Relaxed point defects in MgGa26N27 (F-43m)

Each is one defect in a periodic cell, named by the atoms that it adds and removes. Nearby atoms may have rearranged, and its site needn't be the most stable one. Unless it was free, the lattice is the bulk crystal's, which may come from another functional.

One N vacancy (Ga26MgN26), relaxed in r2SCAN:
53
Lattice="6.7566 0 -6.7566 -6.7566 -6.7566 0 0 6.7566 -6.7566" pbc="T T T"
Ga 2.255 2.255 -13.494
Ga 4.512 4.512 -13.503
N 3.368 3.368 -12.382
N 5.595 5.595 -12.344
Ga 2.255 0.019 -11.258
Ga 0.019 2.255 -11.258
Ga 6.739 4.501 -11.271
Ga 4.501 6.739 -11.271
N 1.124 -1.117 -10.147
N -1.117 1.124 -10.147
N 3.368 1.131 -10.145
N 1.131 3.368 -10.145
N 5.633 3.379 -10.134
N 3.379 5.633 -10.134
Ga 0.001 0.001 -9.007
Ga 4.512 0.01 -9.001
Ga 6.739 2.242 -9.013
Ga 2.256 2.256 -9.001
Ga 0.01 4.512 -9.001
Ga 4.5 4.5 -9.013
Ga 2.242 6.739 -9.013
N 1.124 -3.391 -7.874
N -1.127 -1.127 -7.883
N 3.376 -1.128 -7.885
N -3.391 1.124 -7.874
N 1.126 1.126 -7.884
N 5.595 1.169 -7.919
N -1.128 3.376 -7.885
N 3.379 3.379 -7.881
N 1.169 5.595 -7.919
Ga 0.001 -2.25 -6.756
Ga -2.25 0.001 -6.756
Ga 2.255 0.001 -6.755
Ga 4.501 2.242 -6.774
Ga 0.001 2.255 -6.755
Ga 2.242 4.501 -6.774
N -1.117 -3.391 -5.632
N -3.391 -1.117 -5.632
N 1.126 -1.127 -5.631
N -1.127 1.126 -5.631
N 3.377 1.127 -5.63
N 1.127 3.377 -5.63
Ga -2.253 -2.253 -4.497
Ga 2.256 -2.245 -4.5
Ga 0.001 0.001 -4.502
Ga 2.247 2.247 -4.509
Ga -2.245 2.256 -4.5
N -3.381 -3.381 -3.381
N -1.128 -1.128 -3.381
N 1.127 1.127 -3.38
Ga -2.253 -4.497 -2.253
Ga -4.497 -2.253 -2.253
Mg -0.012 -0.012 -0.012
